Relaxed surfaces of LuTe4AgZn2 (R3m)

Miller indices refer to the conventional cell with roughly a = 4.4 Å, c = 42.3 Å. A slab's termination, or an adsorbate's site, needn't be the most stable one. Unless it was free, the lattice is the bulk crystal's, which may come from another functional.

A (0 1 -1 14) slab (5 Ag, 5 Lu, 20 Te and 10 Zn atoms), relaxed in r2SCAN+rVV10 with the first 13 atoms held:
40
Lattice="4.3204 0 0 0 22.6689 0 0 0 26.0781" pbc="T T F"
Te 2.16 2.298 10.984
Te 2.16 18.531 11.033
Ag 0 20.371 11.3
Te 0 11.56 12.392
Zn 2.16 6.974 12.721
Te 0 5.491 12.885
Lu 2.16 13.574 12.869
Zn 2.16 0.907 13.215
Te 0 15.649 13.419
Te 0 22.085 13.37
Ag 2.16 17.489 13.686
Te 2.16 8.678 14.778
Zn 0 4.092 15.107
Te 0 17.407 7.539
Te 0 11.078 7.959
Lu 2.16 19.355 8.278
Te 0 5.009 8.445
Te 0 21.445 8.421
Zn 2.16 12.304 8.606
Zn 2.16 6.241 9.054
Ag 2.16 22.467 9.879
Te 2.16 14.462 10.005
Zn 0 9.867 10.279
Lu 0 16.527 10.321
Te 2.16 8.391 10.521
Zn 0 3.764 10.787
Te 2.16 2.611 15.242
Lu 0 10.717 15.294
Te 2.16 19.246 15.71
Zn 0 20.769 15.697
Te 2.16 12.855 15.844
Ag 0 14.924 16.134
Zn 2.16 0.77 17.053
Te 0 5.56 17.344
Lu 2.16 7.509 17.423
Zn 2.16 17.385 17.507
Ag 2.16 10.893 17.681
Te 0 22.297 17.851
Te 0 16.309 18.419
Te 0 9.465 18.502

A (11-20) slab (5 Ag, 5 Lu, 20 Te and 10 Zn atoms), relaxed in r2SCAN+rVV10:
40
Lattice="7.4832 0 0 2.4944 14.4567 0 0 0 23.8809" pbc="T T F"
Te 5 1.355 7.309
Te 4.804 12.781 7.417
Te 2.539 5.757 7.458
Te 7.483 9.25 7.484
Lu 9.893 14.321 8.041
Zn 7.776 6.738 8.211
Zn 5.25 10.332 8.171
Ag 3.235 3.299 8.371
Ag 5.979 2.838 9.431
Lu 6.169 14.373 9.626
Zn 3.642 6.502 9.683
Zn 8.6 9.889 9.746
Te 1.211 1.764 9.786
Te 6.116 5.553 9.791
Te 3.648 9.185 9.814
Te 8.598 12.613 9.918
Te 4.958 1.594 11.94
Ag 2.607 3.103 11.94
Te 2.443 5.771 11.94
Zn 7.371 6.402 11.94
Te 7.36 9.113 11.94
Zn 4.891 10.069 11.94
Te 4.977 12.746 11.94
Lu 2.489 14.376 11.94
Te 8.598 12.613 13.963
Te 1.211 1.764 14.095
Te 6.116 5.553 14.09
Te 3.648 9.185 14.067
Zn 8.6 9.889 14.135
Zn 3.642 6.502 14.198
Lu 6.169 14.373 14.254
Ag 5.979 2.838 14.45
Ag 3.235 3.299 15.51
Zn 7.776 6.738 15.67
Zn 5.25 10.332 15.71
Lu 9.893 14.321 15.84
Te 2.539 5.757 16.423
Te 7.483 9.25 16.397
Te 4.804 12.781 16.464
Te 5 1.355 16.572

A (0 1 -1 11) slab (4 Ag, 4 Lu, 16 Te and 8 Zn atoms), relaxed in r2SCAN+rVV10 with the first 12 atoms held:
32
Lattice="4.3204 0 0 2.1602 19.9302 0 0 0 25.807" pbc="T T F"
Te 4.32 1.381 10.864
Ag 2.16 3.24 10.908
Zn 4.32 12.615 11.209
Te 2.16 11.163 11.55
Zn 4.32 6.651 12.426
Te 2.16 5.19 12.759
Te 4.32 14.553 13.048
Lu 2.16 16.61 13.28
Ag 4.32 0.664 13.622
Te 4.32 18.736 13.578
Zn 2.16 10.04 13.923
Te 4.32 8.588 14.264
Te 4.32 19.747 7.551
Te 2.16 3.959 7.902
Lu 4.32 1.812 8.022
Te 4.32 13.498 8.729
Zn 2.16 14.802 9.2
Ag 4.32 4.788 9.533
Te 4.32 7.586 9.884
Te 2.16 17.126 10.299
Zn 2.16 8.878 10.387
Lu 4.32 19.189 10.451
Zn 2.16 4.127 15.254
Te 4.32 2.646 15.421
Lu 4.32 13.828 15.827
Te 2.16 11.826 15.904
Zn 4.32 6.942 16.265
Te 2.16 15.928 16.284
Ag 4.32 17.838 16.345
Te 2.16 5.922 17.19
Zn 4.32 0.819 17.282
Te 4.32 19.766 18.237

A (01-18) slab (4 Ag, 4 Lu, 16 Te and 8 Zn atoms), relaxed in r2SCAN+rVV10 with the first 14 atoms held:
32
Lattice="4.3204 0 0 0 17.5656 0 0 0 27.1569" pbc="T T F"
Te 0 16.651 11.261
Ag 0 8.723 11.851
Lu 0 4.734 12.129
Te 2.16 6.881 12.095
Te 2.16 2.666 12.217
Zn 2.16 12.328 12.824
Te 0 10.936 13.378
Zn 0 15.908 13.779
Te 2.16 14.526 14.34
Ag 2.16 6.598 14.931
Lu 2.16 2.609 15.208
Te 0 4.755 15.174
Te 0 0.541 15.296
Zn 0 10.203 15.903
Te 2.16 1.085 8.086
Zn 0 2.428 8.435
Te 0 9.016 8.786
Te 0 4.945 9.006
Lu 2.16 7.021 9.247
Te 2.16 12.881 10.121
Ag 2.16 10.1 10.43
Zn 0 14.212 10.487
Zn 2.16 0.466 10.636
Te 2.16 8.811 16.373
Zn 2.16 13.655 16.989
Te 0 12.29 17.475
Lu 0 0.25 18.165
Te 2.16 2.453 18.235
Ag 0 4.315 18.165
Zn 2.16 7.347 18.529
Te 2.16 15.897 18.499
Te 0 6.562 19.643
